Relaxed structures: Cmc21 Zn2PN3(100) on Pnma LaGaO3(110)

2 cells of Zn2PN3(100) on 1 of LaGaO3(110), with [010] along [001]; the film is strained by +1.3% and −3.3% in the plane and +0.7% along its normal. The learned potential PET-MAD placed the film on the substrate, for up to three pairs of terminations. DFT then relaxed up to 6 Å on each side of the interface, with the rest of the substrate held and the rest of the film rigid, and the same atoms of each slab alone.

The interface (18 Ga, 18 La, 48 N, 54 O, 16 P and 32 Zn atoms), relaxed in r2SCAN+rVV10:
186
Lattice="5.5103 0 0 0 9.5152 0 0 0 51.84" pbc="T T F"
O 5.102 1.419 6.563
La 2.829 1.563 6.663
O 1.742 3.719 6.69
O 1.872 9.005 6.777
Ga 0.242 0.059 7.627
Ga 2.757 4.683 7.811
O 4.142 5.788 8.238
La 0.157 3.271 8.695
La 2.728 7.884 8.675
O 3.957 0.415 8.774
O 1.26 1.199 8.796
O 3.316 3.125 8.756
O 0.288 8.027 8.792
O 1.483 5.425 8.991
Ga 5.452 6.349 9.745
Ga 2.823 1.587 9.893
O 4.006 7.24 10.709
O 5.127 4.717 10.843
O 1.574 2.729 10.947
La 5.478 9.436 10.866
O 2.393 0.014 11.009
O 4.303 2.026 11.064
La 2.724 4.856 11.112
O 1.244 6.99 11.206
Ga 0 3.183 12.076
Ga 2.755 7.941 12.076
O 4.277 8.883 12.912
La 2.784 1.526 13.098
O 0.382 1.625 13.238
O 3.988 3.656 13.243
O 1.233 4.294 13.152
O 3.137 6.325 13.157
La 0.028 6.424 13.297
O 1.522 8.583 13.483
Ga 0 0.01 14.319
Ga 2.755 4.767 14.319
O 3.988 0.952 15.154
La 5.482 3.11 15.34
O 1.522 5.878 15.394
O 5.129 7.91 15.399
O 2.374 3.209 15.48
O 4.277 5.24 15.486
La 2.727 8.009 15.539
O 1.233 0.652 15.725
Ga 2.755 1.594 16.561
Ga 0 6.352 16.561
O 4.277 2.536 17.396
La 2.784 4.695 17.582
O 1.233 7.463 17.636
O 3.137 9.494 17.641
O 0.382 4.794 17.723
O 3.988 6.825 17.728
La 0.028 0.078 17.781
O 1.522 2.236 17.967
Ga 0 3.178 18.803
Ga 2.755 7.936 18.803
O 3.988 4.12 19.639
La 5.482 6.279 19.825
O 5.129 1.563 19.884
O 1.522 9.047 19.878
La 2.727 1.662 20.023
O 2.374 6.378 19.965
O 4.277 8.409 19.97
O 1.233 3.821 20.209
Ga 2.757 4.771 21.05
Ga 5.495 0.013 21.076
O 4.278 5.717 21.895
La 2.778 7.851 22.016
O 1.192 1.159 22.106
O 3.106 3.165 22.106
O 3.928 0.455 22.177
La 0.017 3.278 22.235
O 0.375 7.982 22.297
O 1.534 5.471 22.445
Ga 2.693 1.607 23.24
Ga 0.038 6.341 23.366
O 3.993 7.251 24.148
O 4.243 1.997 24.314
O 5.187 4.676 24.289
O 2.231 0.02 24.361
O 1.54 2.821 24.378
La 5.372 9.42 24.427
La 2.772 4.858 24.521
O 1.318 6.894 24.921
Ga 2.711 7.976 25.34
Ga 5.353 3.108 25.439
O 0.364 1.561 26.386
O 3.802 3.717 26.371
O 3.783 8.907 26.442
La 2.71 1.582 26.493
Zn 4.237 3.748 28.318
N 0.7 4.062 28.331
Zn 4.263 8.319 28.27
Zn 0.242 1.177 28.362
N 3.961 6.391 28.403
N 0.692 8.789 28.367
Zn 0.355 5.98 28.463
N 3.926 1.758 28.556
P 1.407 3.679 29.734
N 1.602 1.988 29.777
N 2.944 4.374 29.809
P 3.193 6.05 29.772
N 1.66 6.759 29.799
P 1.421 8.437 29.754
N 2.957 9.137 29.799
P 3.144 1.297 29.866
N 0.603 4.066 31.093
N 3.964 6.438 31.144
N 0.619 8.827 31.114
N 3.914 1.683 31.22
Zn 0.369 1.282 31.36
Zn 4.165 3.663 31.362
Zn 0.403 6.04 31.365
Zn 4.178 8.412 31.351
Zn 1.402 3.671 32.903
Zn 3.153 6.044 32.925
Zn 1.402 8.424 32.913
Zn 3.126 1.269 32.979
N 1.186 1.696 33.133
N 3.351 4.067 33.14
N 1.199 6.446 33.136
N 3.354 8.808 33.135
P 0.409 1.301 34.485
N 4.378 1.99 34.486
P 4.144 3.671 34.485
N 0.16 4.382 34.484
P 0.409 6.059 34.485
N 4.378 6.747 34.486
P 4.144 8.428 34.485
N 0.16 9.14 34.484
N 1.203 1.692 35.829
N 3.354 4.058 35.831
N 1.203 6.45 35.829
N 3.354 8.816 35.831
Zn 3.157 1.285 36.038
Zn 1.404 3.667 36.032
Zn 3.157 6.042 36.038
Zn 1.404 8.424 36.032
Zn 0.401 1.281 37.618
Zn 4.16 3.668 37.622
Zn 0.401 6.039 37.618
Zn 4.16 8.426 37.622
N 3.958 1.693 37.828
N 0.6 4.056 37.824
N 3.958 6.45 37.828
N 0.6 8.814 37.824
P 3.164 1.301 39.172
N 1.623 1.99 39.172
P 1.389 3.671 39.171
N 2.915 4.382 39.171
P 3.164 6.059 39.172
N 1.623 6.747 39.172
P 1.389 8.428 39.171
N 2.915 9.14 39.171
N 3.958 1.692 40.516
N 0.599 4.058 40.517
N 3.958 6.45 40.516
N 0.599 8.816 40.517
Zn 0.396 1.283 40.736
Zn 4.156 3.671 40.731
Zn 0.396 6.041 40.736
Zn 4.156 8.429 40.731
Zn 3.15 1.282 42.283
Zn 1.407 3.658 42.284
Zn 3.15 6.04 42.283
Zn 1.407 8.416 42.284
N 1.191 1.678 42.519
N 3.363 4.059 42.517
N 1.191 6.436 42.519
N 3.363 8.817 42.517
P 0.417 1.295 43.895
N 4.385 1.993 43.871
P 4.136 3.675 43.893
N 0.169 4.37 43.87
P 0.417 6.053 43.895
N 4.385 6.751 43.871
P 4.136 8.433 43.893
N 0.169 9.128 43.87
Zn 3.055 1.192 45.181
Zn 1.498 3.57 45.184
Zn 3.055 5.949 45.181
Zn 1.498 8.328 45.184
N 1.179 1.673 45.256
N 3.373 4.052 45.253
N 1.179 6.43 45.256
N 3.373 8.81 45.253

The strained slab of Cmc21 Zn2PN3(100) alone (48 N, 16 P and 32 Zn atoms), relaxed in r2SCAN+rVV10:
96
Lattice="5.5103 0 0 0 9.5152 0 0 0 30.24" pbc="T T F"
N 3.929 1.687 6.69
N 0.603 4.066 6.691
N 3.929 6.445 6.69
N 0.602 8.824 6.691
Zn 0.301 1.212 6.756
Zn 4.23 3.59 6.756
Zn 0.301 5.969 6.756
Zn 4.23 8.348 6.756
P 3.16 1.314 8.048
P 1.372 3.693 8.048
P 3.159 6.072 8.047
P 1.372 8.451 8.048
N 1.623 2.017 8.08
N 2.909 4.396 8.08
N 1.622 6.775 8.08
N 2.909 9.154 8.08
N 3.932 1.695 9.429
N 0.6 4.075 9.43
N 3.932 6.453 9.429
N 0.6 8.832 9.43
Zn 0.378 1.294 9.659
Zn 4.154 3.672 9.659
Zn 0.378 6.052 9.659
Zn 4.154 8.43 9.66
Zn 3.138 1.294 11.214
Zn 1.396 3.678 11.215
Zn 3.138 6.051 11.214
Zn 1.396 8.436 11.215
N 1.19 1.701 11.427
N 3.345 4.074 11.429
N 1.189 6.459 11.427
N 3.345 8.831 11.429
P 0.403 1.313 12.776
N 4.372 2.002 12.777
P 4.138 3.683 12.776
N 0.154 4.395 12.775
P 0.403 6.071 12.776
N 4.372 6.76 12.777
P 4.138 8.441 12.776
N 0.154 9.152 12.775
N 1.197 1.704 14.12
N 3.348 4.07 14.122
N 1.197 6.462 14.12
N 3.348 8.828 14.122
Zn 3.151 1.297 14.329
Zn 1.398 3.679 14.323
Zn 3.151 6.055 14.329
Zn 1.398 8.437 14.323
Zn 0.395 1.294 15.909
Zn 4.154 3.681 15.913
Zn 0.395 6.051 15.909
Zn 4.154 8.438 15.913
N 3.952 1.705 16.119
N 0.594 4.069 16.115
N 3.952 6.463 16.119
N 0.594 8.826 16.115
P 3.158 1.313 17.463
N 1.617 2.002 17.463
P 1.383 3.683 17.462
N 2.909 4.395 17.462
P 3.158 6.071 17.463
N 1.617 6.76 17.463
P 1.383 8.441 17.462
N 2.909 9.152 17.462
N 3.952 1.704 18.807
N 0.593 4.07 18.808
N 3.952 6.462 18.807
N 0.593 8.828 18.808
Zn 0.39 1.296 19.027
Zn 4.15 3.684 19.022
Zn 0.39 6.053 19.027
Zn 4.15 8.441 19.022
Zn 3.144 1.294 20.574
Zn 1.401 3.67 20.575
Zn 3.144 6.052 20.574
Zn 1.401 8.428 20.575
N 1.185 1.69 20.81
N 3.357 4.072 20.808
N 1.185 6.448 20.81
N 3.357 8.829 20.808
P 0.411 1.307 22.186
N 4.379 2.005 22.162
P 4.13 3.687 22.184
N 0.163 4.383 22.162
P 0.411 6.065 22.186
N 4.379 6.763 22.162
P 4.13 8.445 22.184
N 0.163 9.14 22.162
Zn 3.049 1.204 23.472
N 1.173 1.685 23.547
Zn 1.491 3.582 23.475
N 3.367 4.065 23.544
Zn 3.049 5.962 23.472
N 1.173 6.442 23.547
Zn 1.491 8.34 23.475
N 3.367 8.822 23.544

The interface (18 Ga, 18 La, 48 N, 54 O, 16 P and 32 Zn atoms), relaxed in r2SCAN+rVV10:
186
Lattice="5.5103 0 0 0 9.5152 0 0 0 51.84" pbc="T T F"
O 2.406 6.041 6.527
O 4.608 8.413 6.602
La 0.14 6.249 6.659
O 4.757 4.139 6.789
Ga 3.097 4.709 7.582
Ga 5.481 9.45 7.779
O 1.237 1.104 8.421
La 2.917 7.907 8.607
O 4.123 5.893 8.679
La 0.02 3.222 8.828
O 3.028 3.272 8.796
O 0.554 7.936 8.796
O 4.084 0.525 8.879
O 1.294 5.295 8.886
Ga 2.732 1.595 9.731
Ga 0.038 6.351 9.924
O 4.102 7.419 10.738
O 2.372 0.034 10.948
O 1.475 2.617 10.898
La 5.49 0.003 10.954
O 4.228 2.115 11.015
O 5.122 4.748 10.979
La 2.717 4.785 10.988
O 1.328 6.92 11.245
Ga 0 3.183 12.08
Ga 2.755 7.941 12.08
O 4.277 8.883 12.916
La 2.784 1.526 13.102
O 0.382 1.625 13.242
O 3.988 3.656 13.247
O 1.233 4.294 13.155
O 3.137 6.325 13.16
La 0.028 6.424 13.3
O 1.522 8.583 13.486
Ga 0 0.01 14.322
Ga 2.755 4.767 14.322
O 3.988 0.952 15.158
La 5.482 3.11 15.344
O 1.522 5.878 15.397
O 5.129 7.91 15.402
O 2.374 3.209 15.484
O 4.277 5.24 15.489
La 2.727 8.009 15.543
O 1.233 0.652 15.729
Ga 2.755 1.594 16.564
Ga 0 6.352 16.564
O 4.277 2.536 17.4
La 2.784 4.695 17.586
O 1.233 7.463 17.639
O 3.137 9.494 17.645
O 0.382 4.794 17.726
O 3.988 6.825 17.731
La 0.028 0.078 17.785
O 1.522 2.236 17.971
Ga 0 3.178 18.806
Ga 2.755 7.936 18.806
O 3.988 4.12 19.642
La 5.482 6.279 19.828
O 5.129 1.563 19.887
O 1.522 9.047 19.882
La 2.727 1.662 20.027
O 2.374 6.378 19.968
O 4.277 8.409 19.973
O 1.233 3.821 20.213
Ga 0.018 9.513 21.045
Ga 2.724 4.782 21.064
O 4.153 5.8 21.923
O 1.306 1.074 22.084
La 2.795 7.943 22.124
O 4.076 0.595 22.242
La 0.005 3.178 22.173
O 3.126 3.169 22.208
O 0.383 7.959 22.162
O 1.375 5.275 22.383
Ga 5.472 6.356 23.221
Ga 2.774 1.582 23.385
O 1.376 2.604 24.255
O 4.973 4.732 24.34
O 4.199 7.476 24.264
O 2.455 9.416 24.263
La 0.023 9.51 24.328
O 1.384 6.805 24.432
La 2.607 4.748 24.502
O 4.219 2.062 24.742
Ga 5.5 3.199 25.373
Ga 2.54 7.937 25.456
O 3.088 6.436 26.437
O 0.966 8.583 26.363
O 0.959 4.219 26.496
La 5.428 6.406 26.517
Zn 1.446 3.671 28.334
Zn 1.386 8.63 28.318
N 3.38 4.152 28.409
Zn 2.938 6.065 28.416
N 3.366 8.921 28.386
Zn 3.039 1.319 28.521
N 1.141 1.744 28.452
N 1.098 6.627 28.587
P 0.368 1.399 29.816
N 4.346 2.112 29.839
P 4.11 3.791 29.794
N 0.136 4.49 29.841
N 4.29 6.857 29.828
P 4.086 8.546 29.78
N 0.114 9.24 29.845
P 0.321 6.167 29.903
N 3.29 8.935 31.143
N 1.138 1.788 31.189
N 3.306 4.177 31.155
N 1.095 6.552 31.255
Zn 3.088 1.393 31.411
Zn 1.355 3.762 31.394
Zn 3.058 6.148 31.405
Zn 1.34 8.533 31.398
Zn 4.09 8.537 32.948
Zn 0.329 1.393 32.97
Zn 4.09 3.776 32.955
Zn 0.307 6.138 33.016
N 3.887 1.799 33.179
N 0.533 4.161 33.176
N 3.875 6.561 33.176
N 0.529 8.932 33.181
P 3.097 1.41 34.527
N 1.556 2.099 34.528
P 1.322 3.78 34.527
N 2.848 4.492 34.526
P 3.097 6.168 34.527
N 1.556 6.856 34.528
P 1.322 8.537 34.527
N 2.848 9.249 34.526
N 3.891 1.801 35.871
N 0.532 4.167 35.873
N 3.891 6.559 35.871
N 0.532 8.925 35.873
Zn 0.335 1.394 36.08
Zn 4.092 3.776 36.074
Zn 0.335 6.152 36.08
Zn 4.092 8.534 36.074
Zn 3.089 1.391 37.66
Zn 1.338 3.777 37.664
Zn 3.089 6.148 37.66
Zn 1.338 8.535 37.664
N 1.135 1.802 37.87
N 3.289 4.165 37.866
N 1.135 6.559 37.87
N 3.289 8.923 37.866
P 0.342 1.41 39.214
N 4.311 2.099 39.214
P 4.077 3.78 39.213
N 0.093 4.492 39.213
P 0.342 6.168 39.214
N 4.311 6.856 39.214
P 4.077 8.537 39.213
N 0.093 9.249 39.213
N 1.136 1.801 40.558
N 3.287 4.167 40.559
N 1.136 6.559 40.558
N 3.287 8.925 40.559
Zn 3.084 1.393 40.778
Zn 1.334 3.781 40.773
Zn 3.084 6.15 40.778
Zn 1.334 8.538 40.773
Zn 0.328 1.391 42.325
Zn 4.095 3.767 42.327
Zn 0.328 6.149 42.325
Zn 4.095 8.525 42.327
N 3.879 1.787 42.561
N 0.541 4.169 42.559
N 3.879 6.545 42.561
N 0.541 8.926 42.559
P 3.105 1.404 43.937
N 1.563 2.102 43.913
P 1.314 3.784 43.936
N 2.857 4.48 43.913
P 3.105 6.162 43.937
N 1.563 6.86 43.913
P 1.314 8.542 43.936
N 2.857 9.237 43.913
Zn 0.233 1.301 45.223
Zn 4.186 3.679 45.226
Zn 0.233 6.059 45.223
Zn 4.186 8.437 45.226
N 3.867 1.782 45.298
N 0.55 4.162 45.295
N 3.867 6.54 45.298
N 0.55 8.919 45.295

The interface (18 Ga, 18 La, 48 N, 54 O, 16 P and 32 Zn atoms), relaxed in r2SCAN+rVV10:
186
Lattice="5.5103 0 0 0 9.5152 0 0 0 53.76" pbc="T T F"
O 5.397 8.693 7.27
La 0.134 6.468 7.636
O 2.514 6.509 7.843
O 0.97 4.206 7.974
Ga 0.012 0.022 8.81
Ga 2.568 4.84 8.8
O 4.361 5.676 9.512
O 1.175 1.106 9.73
O 4.014 0.464 9.828
O 3.152 3.285 9.785
La 2.814 7.848 9.807
O 0.387 7.913 9.836
La 0.051 3.336 9.89
O 1.58 5.501 10.293
Ga 2.762 1.634 10.772
Ga 0.005 6.353 11.007
O 3.995 7.277 11.794
O 2.408 0.038 12.041
La 5.508 0.012 12
O 1.499 2.657 11.987
O 4.237 2.099 12.094
O 5.149 4.754 12.069
La 2.75 4.775 12.205
O 1.208 7.063 12.382
Ga 0 3.183 13.175
Ga 2.755 7.941 13.175
O 4.277 8.883 14.011
La 2.784 1.526 14.197
O 0.382 1.625 14.337
O 3.988 3.656 14.342
O 1.233 4.294 14.25
O 3.137 6.325 14.255
La 0.028 6.424 14.395
O 1.522 8.583 14.581
Ga 0 0.01 15.417
Ga 2.755 4.767 15.417
O 3.988 0.952 16.253
La 5.482 3.11 16.439
O 1.522 5.878 16.492
O 5.129 7.91 16.498
O 2.374 3.209 16.579
O 4.277 5.24 16.584
La 2.727 8.009 16.638
O 1.233 0.652 16.824
Ga 2.755 1.594 17.659
Ga 0 6.352 17.659
O 4.277 2.536 18.495
La 2.784 4.695 18.681
O 1.233 7.463 18.735
O 3.137 9.494 18.74
O 0.382 4.794 18.821
O 3.988 6.825 18.826
La 0.028 0.078 18.88
O 1.522 2.236 19.066
Ga 0 3.178 19.901
Ga 2.755 7.936 19.901
O 3.988 4.12 20.737
La 5.482 6.279 20.923
O 5.129 1.563 20.982
O 1.522 9.047 20.977
La 2.727 1.662 21.122
O 2.374 6.378 21.063
O 4.277 8.409 21.069
O 1.233 3.821 21.308
Ga 2.763 4.755 22.139
Ga 5.495 0.004 22.152
O 4.31 5.638 22.948
O 0.335 7.94 23.22
La 2.755 7.88 23.159
O 3.975 0.479 23.319
O 1.237 1.085 23.296
O 3.099 3.133 23.288
La 0.021 3.195 23.314
O 1.578 5.424 23.524
Ga 0.033 6.339 24.296
Ga 2.766 1.546 24.545
O 3.957 7.146 25.143
O 5.251 4.729 25.362
La 5.485 9.336 25.413
O 4.418 2.029 25.472
La 2.813 4.847 25.533
O 1.596 2.738 25.648
O 1.19 7.137 25.639
O 2.398 9.451 25.574
Ga 5.491 3.136 26.456
Ga 2.877 7.891 26.576
O 4.491 8.443 27.436
O 2.596 6.251 27.533
La 0.099 6.26 27.71
O 4.787 4.051 27.801
Zn 4.161 8.524 29.445
Zn 4.132 3.466 29.531
N 2.164 8.752 29.527
N 4.398 1.531 29.641
N 2.216 3.993 29.605
Zn 2.649 5.894 29.556
Zn 2.49 1.156 29.697
N 4.464 6.517 29.766
P 1.472 8.378 30.941
P 5.187 1.226 31.003
N 1.205 1.955 31.011
P 1.458 3.636 30.973
N 5.431 4.34 31.008
N 1.279 6.69 30.988
N 5.448 9.072 31.027
P 5.243 6.016 31.072
N 2.253 4.011 32.342
N 2.279 8.773 32.297
N 4.423 1.631 32.373
N 4.47 6.387 32.428
Zn 2.473 1.231 32.584
Zn 4.21 3.608 32.567
Zn 2.505 5.983 32.575
Zn 4.222 8.365 32.569
Zn 5.233 1.234 34.15
Zn 1.47 3.604 34.133
Zn 1.477 8.371 34.11
Zn 5.259 5.981 34.192
N 5.032 4.005 34.349
N 1.691 6.395 34.349
N 1.675 1.626 34.354
N 5.035 8.772 34.35
P 2.473 1.237 35.7
N 3.999 1.949 35.699
P 4.248 3.625 35.7
N 2.707 4.314 35.7
P 2.473 5.995 35.7
N 3.999 6.706 35.699
P 4.248 8.383 35.7
N 2.707 9.071 35.7
N 1.683 1.625 37.046
N 5.042 4.016 37.044
N 1.683 6.382 37.046
N 5.042 8.774 37.044
Zn 5.243 1.233 37.247
Zn 5.243 5.991 37.247
Zn 1.486 3.609 37.253
Zn 1.486 8.366 37.253
Zn 2.489 1.235 38.837
Zn 4.24 3.605 38.833
Zn 2.489 5.992 38.837
Zn 4.24 8.363 38.833
N 4.439 1.623 39.039
N 2.287 4.016 39.043
N 4.439 6.38 39.039
N 2.287 8.774 39.043
P 5.228 1.237 40.386
N 1.244 1.949 40.385
P 1.493 3.625 40.386
N 5.462 4.314 40.387
P 5.228 5.995 40.386
N 1.244 6.706 40.385
P 1.493 8.383 40.386
N 5.462 9.071 40.387
N 4.438 1.625 41.732
N 2.287 4.016 41.73
N 4.438 6.382 41.732
N 2.287 8.774 41.73
Zn 2.485 1.238 41.946
Zn 2.485 5.995 41.946
Zn 4.235 3.607 41.95
Zn 4.235 8.365 41.95
Zn 5.246 1.224 43.499
Zn 1.479 3.606 43.498
Zn 5.246 5.982 43.499
Zn 1.479 8.364 43.498
N 1.692 1.626 43.732
N 5.03 4.002 43.734
N 1.692 6.383 43.732
N 5.03 8.759 43.734
P 2.465 1.242 45.108
N 4.008 1.937 45.085
P 4.256 3.619 45.11
N 2.714 4.317 45.086
P 2.465 5.999 45.108
N 4.008 6.694 45.085
P 4.256 8.377 45.11
N 2.714 9.075 45.086
Zn 5.337 1.136 46.398
Zn 1.384 3.516 46.395
Zn 5.337 5.894 46.398
Zn 1.384 8.273 46.395
N 1.702 1.619 46.468
N 5.018 3.997 46.471
N 1.702 6.376 46.468
N 5.018 8.754 46.471
